Relaxed structures from a DFT study of In on Zn's site at the coherent twin boundary on (111) in ZnSe (F-43m)

They can include metastable forms and reference structures, such as a clean host or a free molecule. Learned potentials proposed many of the starting structures, and made any amorphous part.

A guest at one site (InSe120Zn119, charge +1), relaxed in r2SCAN:
240
Lattice="12.0207 -6.9402 0 0 13.8803 0 0 0 32.7394" pbc="T T T"
Se 6.01 -3.47 2.436
Se 10.017 -3.47 2.437
Se 0 0 2.438
Se 4.007 0 2.437
Se 8.014 0 2.434
Se 2.004 3.47 2.437
Se 6.011 3.47 2.436
Se 10.017 3.47 2.437
Se 0 6.94 2.436
Se 4.007 6.94 2.434
Se 8.014 6.94 2.437
Se 2.003 10.41 2.437
Zn 8.013 -4.627 3.241
Zn 2.004 -1.157 3.241
Zn 6.011 -1.157 3.24
Zn 10.017 -1.156 3.24
Zn 0 2.314 3.241
Zn 4.008 2.314 3.241
Zn 8.014 2.312 3.24
Zn 2.004 5.784 3.24
Zn 6.009 5.784 3.24
Zn 10.017 5.783 3.241
Zn 0 9.253 3.241
Zn 4.007 9.252 3.24
Se 8.012 -4.626 5.703
Se 2.005 -1.158 5.705
Se 6.013 -1.156 5.702
Se 10.015 -1.155 5.702
Se 0 2.315 5.705
Se 4.009 2.314 5.703
Se 8.013 2.311 5.702
Se 2.006 5.785 5.702
Se 6.008 5.784 5.702
Se 10.015 5.782 5.705
Se 0 9.251 5.703
Se 4.007 9.251 5.702
Zn 10.015 -5.782 6.503
Zn 4.013 -2.317 6.504
Zn 8.015 -2.313 6.515
Zn 2.006 1.158 6.503
Zn 6.01 1.156 6.515
Zn 10.016 1.157 6.515
Zn 0 4.634 6.504
Zn 4.006 4.627 6.515
Zn 8.008 4.623 6.504
Zn 2.004 8.097 6.515
Zn 6.01 8.096 6.515
Zn 0 11.564 6.503
Se 10.01 -5.78 8.982
Se 4.022 -2.322 8.977
Se 8.015 -2.313 8.985
Se 2.01 1.161 8.982
Se 6.01 1.156 8.985
Se 10.016 1.157 8.985
Se 0 4.644 8.976
Se 4.006 4.627 8.985
Se 7.999 4.618 8.977
Se 2.004 8.097 8.985
Se 6.01 8.096 8.985
Se 0 11.559 8.982
Zn 2.015 -1.163 9.725
Zn 0 2.327 9.725
Zn 10.005 5.777 9.725
Zn 8.003 -4.621 9.797
Zn 6.016 -1.153 9.798
Zn 10.011 -1.154 9.798
Zn 4.017 2.319 9.797
Zn 8.014 2.307 9.798
Zn 2.009 5.787 9.798
Zn 6.005 5.787 9.798
Zn 0 9.241 9.797
Zn 4.007 9.247 9.798
Se 2.112 -1.219 12.22
Se 0 2.439 12.22
Se 9.908 5.721 12.22
Se 8.008 -4.624 12.26
Se 6.025 -1.163 12.259
Se 10.016 -1.141 12.259
Se 4.012 2.316 12.26
Se 8 2.304 12.259
Se 2.005 5.799 12.259
Se 5.996 5.777 12.259
Se 0 9.247 12.26
Se 4.02 9.245 12.259
Zn 6.006 -3.468 13.099
Zn 9.958 -3.424 13.111
In 0 0 13.09
Zn 4.075 0.028 13.111
Zn 8.014 0 13.096
Zn 10.007 3.397 13.111
Zn 2.062 3.516 13.111
Zn 6.014 3.472 13.099
Zn 0 6.936 13.099
Zn 4.007 6.94 13.096
Zn 7.945 6.968 13.111
Zn 2.013 10.337 13.111
Se 6.012 -3.471 15.545
Se 10.016 -3.462 15.549
Se 4.015 -0.003 15.549
Se 8.014 0 15.544
Se 2.005 3.479 15.549
Se 6.008 3.469 15.545
Se 10.01 3.465 15.549
Se 0 6.942 15.545
Se 4.007 6.94 15.544
Se 8.005 6.937 15.549
Se 2.01 10.405 15.549
Se 0 0 15.678
Zn 9.955 -5.748 16.411
Zn 4.016 -2.319 16.382
Zn 8.005 -2.306 16.381
Zn 10.015 1.145 16.381
Zn 2.065 1.192 16.411
Zn 6.021 1.161 16.381
Zn 0 4.637 16.382
Zn 4.016 4.634 16.381
Zn 8.004 4.621 16.382
Zn 2.005 8.085 16.381
Zn 5.999 8.101 16.381
Zn 0 11.496 16.411
Se 10.012 -5.781 18.84
Se 4.009 -2.315 18.822
Se 8.013 -2.313 18.822
Se 2.008 1.159 18.84
Se 6.011 1.157 18.822
Se 10.017 1.156 18.822
Se 0 4.629 18.822
Se 4.007 4.627 18.822
Se 8.012 4.625 18.822
Se 2.003 8.096 18.822
Se 6.009 8.097 18.822
Se 0 11.561 18.84
Zn 6.011 -1.156 19.65
Zn 10.015 -1.157 19.65
Zn 8.014 2.312 19.65
Zn 2.005 5.784 19.65
Zn 6.009 5.785 19.65
Zn 4.006 9.252 19.65
Zn 8.003 -4.621 19.658
Zn 2.011 -1.161 19.654
Zn 0 2.322 19.654
Zn 4.017 2.319 19.658
Zn 10.009 5.779 19.654
Zn 0 9.242 19.658
Se 8.012 -4.626 22.097
Se 2.004 -1.157 22.094
Se 6.01 -1.157 22.092
Se 10.017 -1.157 22.092
Se 0 2.314 22.094
Se 4.009 2.314 22.097
Se 8.014 2.313 22.092
Se 2.003 5.783 22.092
Se 6.01 5.783 22.092
Se 10.016 5.783 22.094
Se 0 9.251 22.097
Se 4.006 9.253 22.092
Zn 6.008 -3.469 22.922
Zn 10.016 -3.469 22.922
Zn 0 0 22.921
Zn 4.008 0 22.922
Zn 8.014 0 22.92
Zn 2.004 3.471 22.922
Zn 6.012 3.471 22.922
Zn 10.016 3.468 22.922
Zn 0 6.937 22.922
Zn 4.007 6.94 22.92
Zn 8.012 6.94 22.922
Zn 2.004 10.409 22.922
Se 6.01 -3.47 25.373
Se 10.017 -3.47 25.373
Se 0 0 25.372
Se 4.007 0 25.373
Se 8.014 0 25.372
Se 2.003 3.47 25.373
Se 6.011 3.47 25.373
Se 10.017 3.47 25.373
Se 0 6.939 25.373
Se 4.007 6.94 25.372
Se 8.014 6.94 25.373
Se 2.003 10.41 25.373
Zn 8.013 -4.627 26.192
Zn 2.003 -1.157 26.192
Zn 6.011 -1.157 26.193
Zn 10.017 -1.157 26.193
Zn 0 2.313 26.192
Zn 4.007 2.313 26.192
Zn 8.014 2.313 26.193
Zn 2.004 5.783 26.192
Zn 6.01 5.783 26.192
Zn 10.017 5.783 26.192
Zn 0 9.253 26.192
Zn 4.007 9.253 26.193
Se 8.014 -4.627 28.641
Se 2.003 -1.157 28.641
Se 6.01 -1.157 28.641
Se 10.017 -1.157 28.641
Se 0 2.313 28.641
Se 4.007 2.313 28.641
Se 8.014 2.313 28.641
Se 2.003 5.783 28.641
Se 6.01 5.783 28.641
Se 10.017 5.783 28.641
Se 0 9.253 28.641
Se 4.007 9.253 28.641
Zn 10.017 -5.784 29.455
Zn 4.007 -2.314 29.454
Zn 8.014 -2.314 29.454
Zn 2.003 1.156 29.455
Zn 6.01 1.156 29.454
Zn 10.017 1.156 29.454
Zn 0 4.626 29.454
Zn 4.007 4.626 29.454
Zn 8.014 4.626 29.454
Zn 2.003 8.097 29.454
Zn 6.011 8.097 29.454
Zn 0 11.567 29.455
Se 10.017 -5.784 31.909
Se 4.007 -2.314 31.908
Se 8.014 -2.314 31.908
Se 2.003 1.156 31.909
Se 6.01 1.156 31.908
Se 10.017 1.157 31.908
Se 0 4.626 31.908
Se 4.007 4.626 31.908
Se 8.014 4.626 31.908
Se 2.003 8.097 31.908
Se 6.011 8.097 31.908
Se 0 11.567 31.909
Zn 6.01 -3.47 32.717
Zn 10.017 -3.47 32.718
Zn 0 0 32.718
Zn 4.007 0 32.718
Zn 8.014 0 32.716
Zn 2.003 3.47 32.718
Zn 6.01 3.47 32.717
Zn 10.017 3.47 32.718
Zn 0 6.94 32.717
Zn 4.007 6.94 32.716
Zn 8.014 6.94 32.718
Zn 2.004 10.41 32.718

A guest at one site (InSe120Zn119, charge +1), relaxed in r2SCAN:
240
Lattice="12.0207 -6.9402 0 0 13.8803 0 0 0 32.7394" pbc="T T T"
Zn 6.014 -3.473 0
Zn 10.007 -3.396 0.012
Zn 4.076 -0.028 0.012
Zn 8.014 0 -0.002
Zn 9.959 3.424 0.013
Zn 2.014 3.544 0.012
Zn 6.007 3.468 0
Zn 0 6.945 0
Zn 4.007 6.94 -0.002
Zn 7.945 6.912 0.012
Zn 2.062 10.365 0.012
Se 6.009 -3.469 2.447
Se 8.014 0 2.446
Se 6.012 3.471 2.447
Se 0 6.938 2.447
Se 4.007 6.94 2.446
Se 10.011 -3.465 2.451
Se 4.015 0.003 2.451
Se 2.011 3.476 2.451
Se 10.016 3.461 2.451
Se 8.006 6.943 2.451
Se 2.005 10.401 2.451
Se 0 0 2.58
Zn 8.005 -4.621 3.284
Zn 2.066 -1.193 3.312
Zn 6.021 -1.161 3.283
Zn 10.016 -1.145 3.283
Zn 4.017 2.319 3.284
Zn 8.005 2.306 3.283
Zn 0 2.385 3.313
Zn 9.956 5.748 3.312
Zn 2.006 5.795 3.283
Zn 6 5.779 3.283
Zn 0 9.243 3.284
Zn 4.016 9.246 3.283
Se 8.012 -4.626 5.723
Se 2.008 -1.159 5.74
Se 6.012 -1.157 5.724
Se 10.017 -1.156 5.724
Se 0 2.319 5.741
Se 4.009 2.315 5.723
Se 8.013 2.313 5.724
Se 2.004 5.784 5.724
Se 6.01 5.783 5.724
Se 10.013 5.781 5.74
Se 0 9.251 5.723
Se 4.008 9.253 5.724
Zn 10.01 -5.779 6.561
Zn 4.017 -2.319 6.564
Zn 8.015 -2.312 6.557
Zn 2.011 1.161 6.561
Zn 6.012 1.155 6.557
Zn 10.016 1.156 6.557
Zn 0 4.639 6.564
Zn 4.007 4.629 6.557
Zn 8.004 4.621 6.564
Zn 2.006 8.097 6.557
Zn 6.01 8.096 6.557
Zn 0 11.558 6.561
Se 10.017 -5.783 9.007
Se 4.009 -2.314 9.01
Se 8.015 -2.313 9.005
Se 2.004 1.157 9.007
Se 6.01 1.156 9.005
Se 10.017 1.157 9.005
Se 0 4.629 9.01
Se 4.007 4.627 9.005
Se 8.012 4.626 9.01
Se 2.004 8.098 9.005
Se 6.011 8.096 9.005
Se 0 11.567 9.007
Zn 8.013 -4.626 9.83
Zn 2.005 -1.157 9.831
Zn 6.013 -1.156 9.831
Zn 10.016 -1.155 9.831
Zn 0 2.315 9.831
Zn 4.008 2.314 9.83
Zn 8.013 2.312 9.831
Zn 2.005 5.785 9.831
Zn 6.009 5.784 9.831
Zn 10.017 5.783 9.831
Zn 0 9.252 9.83
Zn 4.008 9.252 9.831
Se 8.014 -4.627 12.275
Se 2.004 -1.157 12.275
Se 6.011 -1.156 12.275
Se 10.017 -1.156 12.275
Se 0 2.314 12.275
Se 4.007 2.314 12.275
Se 8.014 2.313 12.275
Se 2.004 5.784 12.275
Se 6.01 5.784 12.275
Se 10.018 5.784 12.275
Se 0 9.254 12.275
Se 4.007 9.253 12.275
Zn 6.011 -3.47 13.093
Zn 10.017 -3.47 13.092
Zn 0 0 13.093
Zn 4.007 0 13.092
Zn 8.014 0 13.094
Zn 2.004 3.47 13.092
Zn 6.011 3.47 13.093
Zn 10.017 3.47 13.092
Zn 0 6.94 13.093
Zn 4.007 6.94 13.094
Zn 8.014 6.94 13.092
Zn 2.004 10.41 13.092
Se 6.01 -3.47 15.542
Se 10.017 -3.47 15.542
Se 0 0 15.542
Se 4.007 0 15.542
Se 8.014 0 15.543
Se 2.004 3.47 15.542
Se 6.011 3.47 15.542
Se 10.018 3.47 15.542
Se 0 6.94 15.542
Se 4.007 6.94 15.543
Se 8.014 6.94 15.542
Se 2.004 10.41 15.542
Zn 10.017 -5.783 16.356
Zn 4.007 -2.313 16.356
Zn 8.014 -2.314 16.356
Zn 2.004 1.157 16.356
Zn 6.01 1.157 16.356
Zn 10.018 1.157 16.356
Zn 0 4.627 16.356
Zn 4.007 4.627 16.356
Zn 8.014 4.627 16.356
Zn 2.003 8.097 16.356
Zn 6.011 8.097 16.356
Zn 0 11.567 16.356
Se 10.017 -5.783 18.81
Se 4.007 -2.313 18.809
Se 8.014 -2.313 18.809
Se 2.004 1.157 18.81
Se 6.01 1.157 18.809
Se 10.018 1.157 18.809
Se 0 4.627 18.809
Se 4.007 4.627 18.809
Se 8.014 4.627 18.809
Se 2.003 8.097 18.809
Se 6.011 8.097 18.809
Se 0 11.567 18.81
Zn 8.014 -4.627 19.618
Zn 2.003 -1.157 19.619
Zn 6.01 -1.156 19.618
Zn 10.017 -1.157 19.618
Zn 0 2.313 19.619
Zn 4.007 2.313 19.618
Zn 8.014 2.313 19.618
Zn 2.004 5.783 19.618
Zn 6.01 5.784 19.618
Zn 10.017 5.783 19.619
Zn 0 9.254 19.618
Zn 4.007 9.253 19.618
Se 8.013 -4.626 22.076
Se 2.004 -1.157 22.077
Se 6.011 -1.156 22.076
Se 10.017 -1.157 22.076
Se 0 2.314 22.077
Se 4.007 2.314 22.076
Se 8.014 2.313 22.076
Se 2.004 5.783 22.076
Se 6.01 5.784 22.075
Se 10.017 5.783 22.077
Se 0 9.253 22.076
Se 4.007 9.253 22.076
Zn 6.009 -3.469 22.886
Zn 10.017 -3.47 22.886
Zn 0 0 22.886
Zn 4.007 0 22.886
Zn 8.014 0 22.889
Zn 2.004 3.471 22.886
Zn 6.012 3.471 22.886
Zn 10.017 3.469 22.886
Zn 0 6.939 22.886
Zn 4.007 6.94 22.889
Zn 8.013 6.94 22.886
Zn 2.004 10.41 22.886
Se 6.006 -3.468 25.353
Se 10.015 -3.469 25.355
Se 0 0 25.357
Se 4.009 0.001 25.355
Se 8.014 0 25.357
Se 2.005 3.471 25.355
Se 6.015 3.473 25.353
Se 10.017 3.468 25.355
Se 0 6.935 25.353
Se 4.007 6.94 25.357
Se 8.012 6.941 25.355
Se 2.003 10.408 25.355
Zn 8.008 -4.624 26.152
Zn 2.006 -1.158 26.151
Zn 6.011 -1.156 26.163
Zn 10.016 -1.156 26.163
Zn 0 2.316 26.151
Zn 4.012 2.317 26.152
Zn 8.014 2.312 26.163
Zn 2.004 5.784 26.163
Zn 6.01 5.784 26.163
Zn 10.015 5.782 26.151
Zn 0 9.247 26.152
Zn 4.007 9.253 26.163
Se 7.999 -4.618 28.618
Se 2.01 -1.161 28.623
Se 6.01 -1.156 28.627
Se 10.017 -1.157 28.627
Se 0 2.321 28.623
Se 4.022 2.322 28.618
Se 8.015 2.313 28.627
Se 2.004 5.783 28.627
Se 6.011 5.784 28.627
Se 10.011 5.78 28.622
Se 0 9.237 28.618
Se 4.006 9.253 28.627
Zn 10.006 -5.777 29.365
Zn 4.017 -2.319 29.437
Zn 8.014 -2.307 29.438
Zn 2.015 1.163 29.364
Zn 6.016 1.153 29.438
Zn 10.012 1.154 29.438
Zn 0 4.639 29.437
Zn 4.007 4.633 29.438
Zn 8.004 4.621 29.437
Zn 2.009 8.094 29.438
Zn 6.005 8.094 29.438
Zn 0 11.554 29.365
Se 9.909 -5.721 31.861
Se 4.013 -2.316 31.901
Se 8.001 -2.305 31.9
Se 10.016 1.141 31.9
Se 2.112 1.219 31.861
Se 6.025 1.163 31.9
Se 0 4.633 31.901
Se 4.02 4.636 31.9
Se 8.009 4.624 31.901
Se 2.005 8.081 31.9
Se 5.996 8.103 31.9
Se 0 11.441 31.861
In 0.001 0 32.731
